Relaxed point defects in Ge2SiN4 (R-3)

Each is one defect in a periodic cell, named by the atoms that it adds and removes. Nearby atoms may have rearranged, and its site needn't be the most stable one. Unless it was free, the lattice is the bulk crystal's, which may come from another functional.

One interstitial N atom (Ge24N49Si12, charge +3), loosely relaxed in r2SCAN:
85
Lattice="6.8386 3.9483 -6.0376 -6.8386 3.9483 -6.0376 0 7.8965 6.0376" pbc="T T T"
N -2.178 6.515 -9.806
N 2.406 6.597 -9.826
N -0.09 10.415 -9.826
N 0.162 5.5 -8.362
Ge -1.689 5.616 -8.283
Ge 2.827 7.653 -8.266
Ge -1.12 10.377 -8.313
Ge 1.155 5.359 -6.808
Ge -2.775 8.171 -6.804
Ge 1.643 10.167 -6.803
N -2.079 6.464 -6.709
N 2.294 6.831 -6.717
N -0.193 10.388 -6.72
Ge -4.022 3.74 -5.343
N -2.228 4.035 -5.28
N 0.129 5.359 -5.296
Si -1.573 5.629 -5.302
Ge 5.703 6.381 -5.289
Si 2.764 7.653 -5.277
N 4.502 7.821 -5.26
N -2.247 9.069 -5.291
N 2.212 9.29 -5.282
Si -1.176 10.414 -5.297
N -2.223 11.786 -5.321
Ge -1.641 13.517 -5.259
N 4.597 4.933 -5.237
N -4.833 5.358 -5.216
N 0.199 13.428 -5.229
N -1.998 6.467 -3.877
N 2.262 6.87 -3.854
N -0.232 10.374 -3.863
N 2.363 3.967 -3.8
Si 4.058 4.178 -3.785
Ge 1.196 5.368 -3.795
Si -5.223 6.216 -3.787
N -4.546 7.789 -3.774
Ge -2.745 8.139 -3.788
Ge 1.592 10.172 -3.786
N 2.118 11.938 -3.785
Si 1.018 13.264 -3.768
N -0.176 2.525 -3.705
N -4.594 10.767 -3.712
N 4.584 4.994 -2.36
N -4.789 5.353 -2.357
Si -1.116 2.575 -2.269
N -2.195 3.92 -2.256
Ge -1.544 5.646 -2.331
Ge 2.753 7.653 -2.278
N 4.59 7.92 -2.311
Ge -1.174 10.404 -2.284
Si -4.058 11.593 -2.291
N -2.354 11.807 -2.283
N 0.266 5.415 -2.21
N -2.245 8.909 -2.196
N 2.101 9.374 -2.219
Si 5.346 9.377 -2.066
Ge 1.62 2.269 -0.77
N -0.215 2.455 -0.833
N 2.249 3.986 -0.773
Si 1.231 5.356 -0.795
N -2.094 6.546 -0.786
N 2.265 6.728 -0.777
Si -2.77 8.141 -0.765
Si 1.628 10.186 -0.778
N -0.081 10.418 -0.798
N 4.825 10.397 -0.848
N -4.552 10.808 -0.842
N 2.264 11.789 -0.804
Ge 4.06 12.08 -0.785
N -4.467 7.907 -0.723
Ge -5.623 9.329 -0.725
Ge -1.537 5.444 0.523
N 0.264 5.364 0.649
Ge 2.786 7.615 0.745
N -2.268 9.037 0.655
N 2.08 9.33 0.652
Ge -1.072 10.508 0.729
Ge 1.207 5.293 2.248
Ge -3.239 9.003 2.208
Ge 1.666 10.171 2.243
N -1.669 6.52 2.34
N -1.148 7.555 2.308
N -2.233 9.103 3.748
N 0.173 5.299 3.792
N 2.144 9.246 3.761

One interstitial N atom (Ge24N49Si12, charge -1), loosely relaxed in r2SCAN:
85
Lattice="6.8386 3.9483 -6.0376 -6.8386 3.9483 -6.0376 0 7.8965 6.0376" pbc="T T T"
N -2.141 6.542 -9.813
N 2.229 6.724 -9.807
N -0.015 10.412 -9.797
Ge -1.636 5.634 -8.297
Ge -1.093 10.445 -8.294
Ge 2.8 7.456 -8.208
N 1.945 9.08 -8.083
Ge 1.148 5.26 -6.775
Ge -2.824 8.214 -6.814
N -2.038 6.517 -6.732
Ge 1.618 10.157 -6.65
N -0.216 10.415 -6.669
N 2.311 6.678 -6.609
Ge -4.09 3.767 -5.251
N 0.11 5.257 -5.285
N -4.873 5.418 -5.325
Si -1.564 5.664 -5.306
Ge 5.703 6.443 -5.26
N -2.301 9.133 -5.309
Si -1.204 10.448 -5.27
N -2.241 11.816 -5.259
Ge -1.593 13.528 -5.282
N -2.278 4.08 -5.248
N 4.61 4.951 -5.205
Si 2.78 7.596 -5.224
N 4.488 7.838 -5.237
N 2.123 9.208 -5.167
N 0.236 13.319 -5.211
N -4.577 7.968 -3.97
Si -5.088 6.344 -3.898
N -1.746 6.652 -3.938
N 2.334 3.981 -3.793
Si 4.044 4.2 -3.772
N 2.246 6.823 -3.798
Ge -2.761 8.175 -3.798
N -0.272 10.361 -3.824
N 2.205 11.875 -3.775
Si 1.174 13.256 -3.777
N -0.226 2.465 -3.687
Ge 1.1 5.369 -3.721
Ge 1.56 10.148 -3.704
N 4.772 10.401 -3.689
N -4.604 10.833 -3.677
N -3.842 5.753 -2.908
N 4.585 5.037 -2.358
Ge -1.892 5.631 -2.358
Si -1.19 2.5 -2.253
Si 5.244 9.549 -2.265
N 0.21 13.282 -2.338
N -2.239 3.82 -2.203
N 0.099 5.417 -2.185
Ge 2.781 7.626 -2.244
N 4.598 7.953 -2.247
N -2.309 8.94 -2.178
N 1.992 9.293 -2.151
Ge -1.212 10.414 -2.244
Si -4.074 11.629 -2.247
N -2.366 11.842 -2.239
Ge 1.57 2.312 -0.829
N -0.255 2.431 -0.833
N 2.187 4.038 -0.845
Si 1.098 5.388 -0.795
N -4.51 7.898 -0.774
Ge -5.658 9.336 -0.758
N 4.835 10.4 -0.832
N -4.589 10.838 -0.81
N 2.263 11.711 -0.771
N -2.182 6.527 -0.729
N 2.216 6.726 -0.742
Si -2.801 8.124 -0.749
Si 1.57 10.145 -0.739
N -0.139 10.429 -0.742
Ge 4.063 12.07 -0.745
N 0.167 5.43 0.661
Ge -1.668 5.6 0.748
N -2.291 8.976 0.678
N 2.034 9.31 0.677
Ge 2.78 7.617 0.768
Ge -1.191 10.485 0.779
Ge 1.129 5.417 2.225
Ge 1.622 10.184 2.236
Ge -2.803 8.152 2.253
N 2.146 9.286 3.742
N 0.118 5.373 3.767
N -2.273 9.04 3.774

One interstitial N atom (Ge24N49Si12, charge -3), loosely relaxed in r2SCAN:
85
Lattice="6.8386 3.9483 -6.0376 -6.8386 3.9483 -6.0376 0 7.8965 6.0376" pbc="T T T"
N -2.152 6.521 -9.826
N 2.264 6.711 -9.821
N -0.094 10.433 -9.828
Ge -1.659 5.599 -8.309
Ge 2.81 7.599 -8.297
Ge -1.142 10.469 -8.307
Ge 1.167 5.402 -6.806
Ge -2.73 8.117 -6.801
Ge 1.58 10.145 -6.805
N -2.057 6.394 -6.696
N 2.286 6.862 -6.7
N -0.243 10.392 -6.709
Ge -3.917 3.631 -5.313
N -2.133 3.867 -5.294
N 0.151 5.421 -5.287
Si -1.579 5.466 -5.28
Ge 5.63 6.61 -5.302
Si 2.877 7.714 -5.277
N 4.519 7.992 -5.291
N -2.182 8.981 -5.292
N 2.066 9.251 -5.291
Si -1.274 10.466 -5.288
N -2.339 11.745 -5.293
Ge -1.706 13.4 -5.312
N 4.669 4.979 -5.213
N -4.802 5.306 -5.217
N 0.191 13.389 -5.219
N -0.287 10.343 -3.851
N 2.405 4.059 -3.776
Si 4.124 4.201 -3.793
Ge 1.194 5.445 -3.784
Si -5.237 6.165 -3.797
N -1.986 6.378 -3.845
N 2.269 6.929 -3.836
N -4.519 7.735 -3.795
Ge -2.707 8.071 -3.797
Ge 1.536 10.148 -3.791
N 2.125 11.893 -3.779
Si 1.133 13.304 -3.796
N -0.143 2.532 -3.68
N 4.755 10.475 -3.699
N -4.632 10.744 -3.709
Si -1.152 2.537 -2.292
N -2.215 3.881 -2.265
N 4.637 4.988 -2.342
N -4.809 5.335 -2.346
N 4.586 7.976 -2.278
Si 5.226 9.567 -2.317
Ge -1.196 10.418 -2.26
Si -4.07 11.585 -2.322
N -2.371 11.811 -2.274
N 0.194 13.355 -2.347
N 0.249 5.368 -2.195
Ge -1.586 5.589 -2.227
Ge 2.789 7.674 -2.232
N -2.308 8.938 -2.211
N 2.066 9.376 -2.198
N 4.838 10.406 -0.861
N -4.598 10.823 -0.867
Ge 1.599 2.209 -0.751
N -0.226 2.45 -0.843
N 2.281 3.93 -0.802
Si 1.244 5.283 -0.797
N -2.16 6.575 -0.784
N 2.211 6.708 -0.779
N -4.581 7.906 -0.825
Si -2.895 8.135 -0.808
Ge -5.72 9.361 -0.76
Si 1.648 10.287 -0.803
N -0.067 10.467 -0.808
N 2.308 11.857 -0.813
Ge 4.139 12.106 -0.753
N -2.527 8.994 0.649
N 0.305 5.244 0.656
Ge -1.113 6.441 0.748
Ge 1.807 7.706 0.743
N 2.187 9.52 0.651
Ge -0.851 9.809 0.746
N -0.051 7.994 0.755
Ge 1.214 5.231 2.275
Ge -2.912 8.187 2.281
Ge 1.702 10.28 2.274
N 0.096 5.329 3.74
N 2.168 9.261 3.743
N -2.251 9.092 3.751

One interstitial N atom (Ge24N49Si12, charge +2, atomic moments summing to 0.7 μB), loosely relaxed in r2SCAN:
85
Lattice="6.8386 3.9483 -6.0376 -6.8386 3.9483 -6.0376 0 7.8965 6.0376" pbc="T T T"
N -2.166 6.518 -9.815
N 2.417 6.591 -9.829
N -0.098 10.41 -9.829
N 0.166 5.493 -8.371
Ge -1.687 5.619 -8.287
Ge 2.833 7.648 -8.267
Ge -1.126 10.394 -8.309
Ge 1.157 5.356 -6.811
Ge -2.779 8.173 -6.811
Ge 1.644 10.167 -6.805
N -2.071 6.469 -6.71
N 2.28 6.835 -6.717
N -0.193 10.376 -6.717
Ge -4.02 3.734 -5.346
N -2.226 4.037 -5.288
N 0.131 5.362 -5.298
Si -1.573 5.629 -5.301
Ge 5.688 6.414 -5.297
Si 2.784 7.658 -5.285
N 4.503 7.844 -5.273
N -2.249 9.066 -5.295
N 2.205 9.289 -5.284
Si -1.18 10.415 -5.299
N -2.227 11.783 -5.307
Ge -1.638 13.516 -5.277
N 4.597 4.942 -5.242
N -4.832 5.355 -5.212
N 0.202 13.414 -5.224
N -1.991 6.469 -3.876
N 2.258 6.877 -3.863
N -0.233 10.371 -3.867
N 2.364 3.97 -3.803
Si 4.062 4.18 -3.794
Ge 1.193 5.373 -3.79
Si -5.231 6.219 -3.787
N -4.549 7.791 -3.777
Ge -2.746 8.137 -3.787
Ge 1.592 10.169 -3.787
N 2.122 11.933 -3.78
Si 1.036 13.266 -3.771
N -0.172 2.54 -3.71
N -4.595 10.763 -3.707
N 4.587 4.994 -2.366
N -4.791 5.35 -2.362
Si -1.12 2.574 -2.275
N -2.192 3.921 -2.265
Ge -1.549 5.65 -2.317
Ge 2.768 7.648 -2.28
N 4.592 7.922 -2.292
Ge -1.176 10.406 -2.29
Si -4.063 11.593 -2.289
N -2.356 11.81 -2.28
N 0.265 5.418 -2.205
N -2.251 8.916 -2.2
N 2.092 9.364 -2.22
Si 5.328 9.412 -2.127
N 4.828 10.396 -0.853
Ge 1.616 2.264 -0.769
N -0.216 2.453 -0.839
N 2.244 3.985 -0.771
Si 1.219 5.355 -0.783
N -2.095 6.551 -0.787
N 2.256 6.729 -0.776
Si -2.767 8.147 -0.759
Si 1.626 10.186 -0.783
N -0.084 10.424 -0.803
N -4.574 10.812 -0.845
N 2.267 11.786 -0.805
Ge 4.069 12.08 -0.797
N -4.463 7.904 -0.717
Ge -5.629 9.317 -0.73
N 0.247 5.365 0.65
Ge -1.571 5.517 0.603
N -2.286 9.061 0.637
N 2.076 9.327 0.647
Ge 2.783 7.611 0.748
Ge -1.078 10.501 0.725
Ge 1.19 5.293 2.25
Ge -3.218 8.978 2.198
Ge 1.664 10.171 2.238
N -1.679 6.458 2.355
N -1.005 7.478 2.425
N -2.245 9.119 3.744
N 0.17 5.27 3.802
N 2.149 9.252 3.758

One interstitial N atom (Ge24N49Si12, charge -2, atomic moments summing to 0.7 μB), loosely relaxed in r2SCAN:
85
Lattice="6.8386 3.9483 -6.0376 -6.8386 3.9483 -6.0376 0 7.8965 6.0376" pbc="T T T"
N -2.152 6.515 -9.826
N 2.274 6.71 -9.821
N -0.09 10.429 -9.825
Ge -1.652 5.6 -8.307
Ge 2.806 7.6 -8.299
Ge -1.138 10.447 -8.31
Ge 1.164 5.396 -6.804
Ge -2.736 8.11 -6.801
Ge 1.592 10.146 -6.809
N -2.066 6.386 -6.696
N 2.292 6.856 -6.7
N -0.234 10.387 -6.719
Ge -3.922 3.631 -5.316
N -2.133 3.864 -5.294
N 0.149 5.426 -5.286
Si -1.579 5.469 -5.278
Ge 5.655 6.559 -5.297
Si 2.829 7.699 -5.268
N -2.18 8.976 -5.293
N 2.064 9.248 -5.29
Si -1.243 10.43 -5.298
N -2.305 11.752 -5.346
Ge -1.675 13.441 -5.317
N 4.667 4.964 -5.215
N -4.801 5.304 -5.218
N 4.51 7.951 -5.238
N 0.203 13.396 -5.22
N -0.285 10.35 -3.854
N 2.401 4.055 -3.777
Si 4.116 4.194 -3.792
Ge 1.185 5.432 -3.78
Si -5.228 6.165 -3.798
N -1.995 6.371 -3.841
N 2.262 6.921 -3.825
N -4.52 7.737 -3.799
Ge -2.708 8.067 -3.794
Ge 1.54 10.155 -3.79
N 2.128 11.894 -3.779
Si 1.14 13.306 -3.792
N -0.15 2.551 -3.677
N 4.752 10.471 -3.707
N -4.631 10.75 -3.723
Si -1.15 2.534 -2.286
N 4.632 4.981 -2.342
N -4.805 5.335 -2.347
N 4.581 7.969 -2.285
Si 5.236 9.576 -2.325
Ge -1.194 10.411 -2.261
Si -4.076 11.588 -2.331
N -2.367 11.809 -2.333
N 0.198 13.362 -2.346
N -2.215 3.884 -2.203
N 0.249 5.376 -2.19
Ge -1.583 5.597 -2.221
Ge 2.766 7.674 -2.224
N -2.3 8.93 -2.21
N 2.06 9.377 -2.197
N 4.837 10.403 -0.868
N -4.587 10.822 -0.873
Ge 1.607 2.209 -0.751
N -0.222 2.451 -0.839
N 2.277 3.932 -0.797
Si 1.24 5.284 -0.792
N -2.168 6.566 -0.77
N 2.213 6.712 -0.765
N -4.579 7.906 -0.826
Si -2.894 8.136 -0.804
Ge -5.711 9.363 -0.766
Si 1.645 10.29 -0.8
N -0.071 10.485 -0.808
N 2.308 11.856 -0.813
Ge 4.134 12.105 -0.761
N 0.291 5.256 0.656
Ge 1.771 7.717 0.743
N -2.532 9.001 0.65
N 2.193 9.519 0.651
Ge -0.873 9.848 0.748
Ge -1.099 6.484 0.75
N -0.064 8.03 0.755
Ge 1.215 5.233 2.268
Ge -2.911 8.191 2.279
Ge 1.694 10.278 2.273
N 0.099 5.326 3.737
N -2.249 9.093 3.75
N 2.164 9.262 3.741

One interstitial Si atom (Ge24N48Si13, charge +4), loosely relaxed in r2SCAN:
85
Lattice="6.8386 3.9483 -6.0376 -6.8386 3.9483 -6.0376 0 7.8965 6.0376" pbc="T T T"
N -2.23 6.502 -9.825
N 2.326 6.658 -9.826
N -0.088 10.533 -9.825
Ge -1.667 5.615 -8.306
Ge 2.807 7.591 -8.306
Ge -1.138 10.481 -8.305
Ge 1.14 5.312 -6.797
Ge -2.805 8.2 -6.795
Ge 1.669 10.176 -6.796
N -2.079 6.479 -6.721
N 2.262 6.804 -6.721
N -0.184 10.408 -6.72
Ge -4.113 3.724 -5.275
N -2.29 4.013 -5.3
N 0.092 5.261 -5.277
Si -1.608 5.611 -5.308
Ge 5.672 6.417 -5.272
Si 2.78 7.643 -5.308
N 4.506 7.848 -5.299
N -2.319 9.131 -5.276
N 2.237 9.292 -5.276
Si -1.172 10.432 -5.307
N -2.216 11.822 -5.302
Ge -1.554 13.545 -5.275
N 4.58 4.957 -5.194
N -4.832 5.401 -5.196
N 0.257 13.326 -5.197
N -2.005 6.44 -3.869
N 2.259 6.888 -3.868
N -0.255 10.364 -3.868
N 2.334 3.992 -3.763
Si 4.059 4.199 -3.755
Ge 1.17 5.424 -3.791
Si -5.228 6.23 -3.756
N -4.542 7.827 -3.764
Ge -2.72 8.119 -3.79
Ge 1.556 10.144 -3.79
N 2.217 11.867 -3.764
Si 1.173 13.257 -3.758
N 4.611 8.038 -2.354
N -2.427 11.817 -2.352
N -2.184 3.835 -2.348
N 4.577 5.041 -2.342
N -4.759 5.362 -2.344
Ge -1.578 5.561 -2.316
Ge 2.812 7.696 -2.317
Ge -1.23 10.432 -2.316
N 0.186 13.282 -2.345
Si -1.212 2.433 -2.223
N 0.249 5.435 -2.201
N -2.248 8.909 -2.201
N 2.008 9.342 -2.202
Si 5.343 9.579 -2.226
Si -4.128 11.682 -2.226
N -0.246 2.462 -0.823
Si 1.214 5.467 -0.801
N -2.149 6.452 -0.815
N 2.323 6.759 -0.813
Si -2.709 8.061 -0.802
Si 1.502 10.164 -0.802
N 4.836 10.401 -0.826
N -0.172 10.481 -0.814
N -4.586 10.831 -0.826
Ge 1.582 2.335 -0.71
N 2.185 4.063 -0.674
N -4.409 7.923 -0.676
Ge -5.605 9.309 -0.711
N 2.232 11.706 -0.676
Ge 4.03 12.046 -0.709
Ge -1.693 5.58 0.715
N 0.221 5.872 0.689
Ge 2.845 7.594 0.718
N -1.862 8.713 0.689
N 1.654 9.11 0.684
Ge -1.152 10.515 0.719
Si -0.011 7.879 1.504
Ge 1.162 5.274 2.293
N -1.634 6.692 2.321
N 1.866 7.075 2.323
Ge -2.847 8.206 2.295
N -0.224 9.932 2.327
Ge 1.687 10.208 2.291
N 0.178 5.312 3.823
N -2.321 9.036 3.826
N 2.15 9.342 3.824

One interstitial Si atom (Ge24N48Si13, charge +3, atomic moments summing to 0.7 μB), loosely relaxed in r2SCAN:
85
Lattice="6.8386 3.9483 -6.0376 -6.8386 3.9483 -6.0376 0 7.8965 6.0376" pbc="T T T"
N -2.209 6.508 -9.822
N 2.312 6.673 -9.822
N -0.094 10.515 -9.821
Ge -1.657 5.62 -8.303
Ge 2.797 7.6 -8.302
Ge -1.141 10.47 -8.301
Ge 1.143 5.324 -6.802
Ge -2.798 8.193 -6.8
Ge 1.658 10.173 -6.801
N -2.07 6.482 -6.719
N 2.253 6.814 -6.719
N -0.188 10.398 -6.717
Ge -4.104 3.719 -5.281
N -2.291 4.035 -5.295
N 0.098 5.282 -5.282
Si -1.601 5.62 -5.302
Ge 5.674 6.425 -5.278
Si 2.766 7.643 -5.301
N 4.485 7.831 -5.292
N -2.304 9.115 -5.28
N 2.221 9.289 -5.28
Si -1.167 10.421 -5.3
N -2.194 11.81 -5.296
Ge -1.565 13.541 -5.281
N 4.598 4.952 -5.202
N -4.846 5.386 -5.205
N 0.25 13.346 -5.203
N -1.992 6.454 -3.863
N 2.239 6.892 -3.86
N -0.249 10.343 -3.861
N 2.352 4.003 -3.767
Si 4.069 4.198 -3.762
Ge 1.168 5.412 -3.784
Si -5.234 6.219 -3.765
N -4.54 7.802 -3.771
Ge -2.726 8.125 -3.783
Ge 1.565 10.147 -3.784
N 2.194 11.878 -3.771
Si 1.166 13.269 -3.764
N -2.207 3.867 -2.312
N 4.583 5.034 -2.345
N -4.772 5.361 -2.346
Ge -1.582 5.588 -2.3
Ge 2.79 7.68 -2.297
N 4.594 8.007 -2.322
Ge -1.203 10.421 -2.295
N -2.388 11.819 -2.318
N 0.189 13.294 -2.347
Si -1.199 2.486 -2.242
N 0.244 5.42 -2.196
N -2.26 8.92 -2.195
N 2.029 9.349 -2.198
Si 5.299 9.565 -2.241
Si -4.09 11.645 -2.244
N -0.243 2.482 -0.827
Si 1.203 5.421 -0.785
N -2.134 6.491 -0.79
N 2.281 6.754 -0.788
Si -2.746 8.094 -0.784
Si 1.555 10.179 -0.784
N -0.142 10.444 -0.789
N 4.823 10.398 -0.832
N -4.57 10.818 -0.83
Ge 1.584 2.307 -0.732
N 2.203 4.034 -0.706
N -4.447 7.921 -0.709
Ge -5.63 9.321 -0.728
N 2.25 11.742 -0.714
Ge 4.052 12.064 -0.729
Ge -1.709 5.559 0.721
N 0.21 5.689 0.694
Ge 2.862 7.598 0.727
N -2.021 8.813 0.693
N 1.84 9.207 0.686
Ge -1.157 10.53 0.729
Si -0.041 7.834 1.506
Ge 1.174 5.257 2.286
N -1.795 6.611 2.314
N 2.034 6.966 2.32
Ge -2.869 8.211 2.288
N -0.215 10.137 2.326
Ge 1.693 10.22 2.281
N 0.153 5.347 3.8
N -2.275 9.044 3.801
N 2.134 9.299 3.798

One interstitial Ge atom (Ge25N48Si12, charge +2), relaxed in r2SCAN:
85
Lattice="6.8386 3.9483 -6.0376 -6.8386 3.9483 -6.0376 0 7.8965 6.0376" pbc="T T T"
N -2.161 6.533 -9.825
N 2.257 6.713 -9.826
N -0.101 10.452 -9.825
Ge -1.636 5.645 -8.308
Ge 2.764 7.608 -8.308
Ge -1.132 10.441 -8.307
Ge 1.148 5.35 -6.81
Ge -2.776 8.176 -6.809
Ge 1.631 10.166 -6.809
N -2.038 6.486 -6.721
N 2.237 6.84 -6.721
N -0.202 10.371 -6.72
Ge -4.085 3.715 -5.29
N -2.277 4.038 -5.296
N 0.109 5.335 -5.289
Si -1.597 5.618 -5.3
Ge 5.666 6.454 -5.289
Si 2.771 7.655 -5.299
N 4.479 7.856 -5.299
N -2.271 9.083 -5.288
N 2.167 9.276 -5.289
Si -1.176 10.421 -5.298
N -2.205 11.798 -5.297
Ge -1.583 13.526 -5.29
N 4.588 4.969 -5.213
N -4.829 5.392 -5.214
N 0.242 13.331 -5.213
N -2.012 6.456 -3.861
N 2.252 6.877 -3.86
N -0.241 10.363 -3.86
N 2.339 3.974 -3.772
Si 4.051 4.195 -3.78
Ge 1.173 5.391 -3.787
Si -5.232 6.245 -3.78
N -4.569 7.838 -3.773
Ge -2.757 8.135 -3.785
Ge 1.586 10.168 -3.785
N 2.232 11.887 -3.773
Si 1.182 13.257 -3.78
N -0.215 2.528 -3.694
N 4.762 10.4 -3.695
N -4.549 10.772 -3.696
N 4.554 5.038 -2.355
N -4.746 5.39 -2.355
N 0.2 13.266 -2.356
Si -1.183 2.511 -2.266
N -2.246 3.863 -2.27
Ge -1.654 5.57 -2.297
Ge 2.838 7.633 -2.296
N 4.614 7.972 -2.271
Si 5.256 9.567 -2.267
Ge -1.187 10.491 -2.295
Si -4.075 11.616 -2.268
N -2.372 11.856 -2.272
N 0.224 5.577 -2.171
N -2.124 8.864 -2.17
N 1.903 9.258 -2.172
Ge -0.012 7.879 -1.047
Ge 1.582 2.262 -0.758
N -0.239 2.508 -0.835
N 2.234 3.981 -0.774
N -2.1 6.551 -0.765
N 2.222 6.748 -0.766
N -4.509 7.925 -0.771
Ge -5.674 9.348 -0.758
N -0.116 10.403 -0.765
N 4.792 10.388 -0.836
N -4.553 10.804 -0.836
N 2.276 11.788 -0.772
Ge 4.09 12.086 -0.757
Si 1.203 5.317 -0.749
Si -2.836 8.15 -0.747
Si 1.63 10.226 -0.748
N 0.208 5.467 0.658
N -2.208 8.934 0.66
N 2.001 9.294 0.66
Ge -1.66 5.586 0.774
Ge 2.83 7.617 0.772
Ge -1.169 10.492 0.772
Ge 1.162 5.356 2.256
Ge -2.783 8.162 2.257
Ge 1.621 10.179 2.255
N 0.12 5.393 3.767
N -2.227 9.044 3.768
N 2.109 9.257 3.766

N in place of one Si atom (Ge24N49Si11, charge +1), loosely relaxed in r2SCAN:
84
Lattice="6.8386 3.9483 -6.0376 -6.8386 3.9483 -6.0376 0 7.8965 6.0376" pbc="T T T"
N -2.155 6.5 -9.812
N 2.234 6.72 -9.813
N 0.074 10.497 -9.809
Ge 2.759 7.667 -8.354
Ge -1.646 5.589 -8.296
Ge -1.087 10.439 -8.281
Ge 1.624 10.246 -6.852
Ge 1.168 5.354 -6.817
N 2.224 6.906 -6.757
Ge -2.759 8.17 -6.813
N -2.065 6.453 -6.714
N -0.208 10.351 -6.684
N -2.281 4.038 -5.282
N 0.132 5.351 -5.295
Si -1.572 5.605 -5.293
Ge 5.721 6.453 -5.292
Si 2.795 7.679 -5.31
N 4.522 7.85 -5.261
N -2.29 9.031 -5.257
N 2.189 9.303 -5.347
Si -1.2 10.387 -5.261
N -2.238 11.758 -5.278
Ge -1.607 13.483 -5.281
Ge -4.095 3.769 -5.214
N 4.646 4.958 -5.2
N 0.223 13.307 -5.198
N -4.922 5.501 -5.012
N -1.979 6.43 -3.851
N 2.255 6.902 -3.875
N 2.377 3.984 -3.761
Si 4.088 4.172 -3.775
Ge 1.196 5.393 -3.785
N -5.27 6.278 -3.781
N -4.669 7.629 -3.78
Ge -2.795 8.048 -3.773
Ge 1.604 10.171 -3.794
N -0.235 10.322 -3.849
N 2.228 11.898 -3.779
Si 1.168 13.249 -3.772
N -0.216 2.523 -3.695
N 4.793 10.413 -3.693
N -4.584 10.7 -3.661
N -4.867 5.5 -2.533
N 4.642 5.005 -2.362
Si -1.198 2.534 -2.273
N -2.251 3.911 -2.26
Ge -1.563 5.615 -2.264
Ge 2.796 7.66 -2.28
N 4.625 7.942 -2.304
Si 5.249 9.551 -2.266
Ge -1.188 10.38 -2.278
N -2.37 11.794 -2.266
N 0.2 13.284 -2.346
N 0.26 5.432 -2.197
N -2.296 8.894 -2.213
N 2.048 9.345 -2.198
Si -4.082 11.607 -2.24
N -0.233 2.49 -0.845
Si 1.197 5.391 -0.762
N -2.157 6.517 -0.764
N 2.264 6.742 -0.766
N -4.489 7.971 -0.775
Si -2.777 8.133 -0.754
Si 1.601 10.179 -0.75
N -0.121 10.412 -0.769
N 4.819 10.378 -0.828
N -4.656 10.925 -0.765
Ge 1.584 2.337 -0.701
N 2.252 4.031 -0.742
Ge -5.67 9.381 -0.727
N 2.275 11.777 -0.734
Ge 4.092 12.07 -0.75
N 0.213 5.398 0.662
N -2.258 8.959 0.67
N 2.044 9.313 0.698
Ge -1.635 5.616 0.757
Ge 2.772 7.597 0.785
Ge -1.164 10.456 0.753
Ge 1.11 5.266 2.263
Ge -2.785 8.17 2.258
Ge 1.635 10.194 2.28
N 0.118 5.349 3.798
N -2.246 9.06 3.779
N 2.132 9.28 3.822

N in place of one Si atom (Ge24N49Si11, charge -1), loosely relaxed in r2SCAN:
84
Lattice="6.8386 3.9483 -6.0376 -6.8386 3.9483 -6.0376 0 7.8965 6.0376" pbc="T T T"
N 0.028 10.59 -9.96
N -2.156 6.512 -9.818
N 2.152 6.797 -9.739
Ge -1.009 10.433 -8.353
Ge -1.657 5.608 -8.284
Ge 2.834 7.587 -8.195
Ge 1.143 5.29 -6.769
Ge -2.79 8.206 -6.835
Ge 1.762 10.157 -6.801
N -2.068 6.489 -6.714
N -0.131 10.296 -6.734
N 2.242 6.764 -6.649
Ge 5.677 6.49 -5.365
N -2.331 4.071 -5.286
N 0.088 5.299 -5.27
Si -1.606 5.632 -5.276
Si 2.756 7.656 -5.259
N 4.472 7.881 -5.336
N -2.285 9.047 -5.28
Si -1.155 10.363 -5.31
N -2.205 11.741 -5.31
Ge -1.595 13.476 -5.277
N 4.639 4.957 -5.225
N 2.155 9.273 -5.207
N 0.234 13.31 -5.182
Ge -4.172 3.865 -5.146
N -4.963 5.598 -5.134
N -5.38 6.399 -4.038
N -1.966 6.483 -3.854
N -4.692 7.722 -3.937
N -0.248 10.323 -3.851
N 2.359 3.994 -3.795
Si 4.073 4.194 -3.792
N 2.258 6.851 -3.825
Ge -2.863 8.056 -3.794
Ge 1.118 5.383 -3.727
Ge 1.587 10.174 -3.735
N 4.792 10.408 -3.679
N -4.586 10.735 -3.655
N 2.213 11.91 -3.736
Si 1.165 13.279 -3.74
N 4.651 5.021 -2.388
Si -1.143 2.456 -2.318
N -2.181 3.771 -2.347
Ge 2.818 7.638 -2.263
N 4.652 7.927 -2.315
Si 5.266 9.541 -2.26
Ge -1.218 10.382 -2.292
N -2.376 11.811 -2.265
N 0.184 13.255 -2.317
N 0.132 5.433 -2.186
Ge -1.855 5.577 -2.237
N -2.37 8.938 -2.228
N 2.035 9.313 -2.17
Si -4.089 11.617 -2.224
N -4.101 5.417 -2.028
N -0.229 2.439 -0.888
Ge 1.589 2.353 -0.789
N 2.221 4.065 -0.848
Si 1.125 5.406 -0.797
N 2.25 6.731 -0.76
N -0.146 10.39 -0.772
N 4.822 10.363 -0.822
Ge 4.071 12.048 -0.753
N -1.989 6.648 -0.708
N -4.481 7.958 -0.726
Si -2.778 8.165 -0.745
Ge -5.641 9.376 -0.712
Si 1.58 10.136 -0.743
N -4.674 10.961 -0.735
N 2.256 11.723 -0.737
N 0.198 5.419 0.663
N -2.312 9.015 0.688
N 2.08 9.29 0.678
Ge -1.636 5.634 0.76
Ge 2.8 7.572 0.782
Ge -1.2 10.496 0.754
Ge 1.118 5.296 2.244
Ge 1.662 10.188 2.233
Ge -2.798 8.158 2.25
N -0.186 10.331 2.293
N 0.138 5.368 3.804
N -2.226 9.003 3.773
N 2.157 9.29 3.763
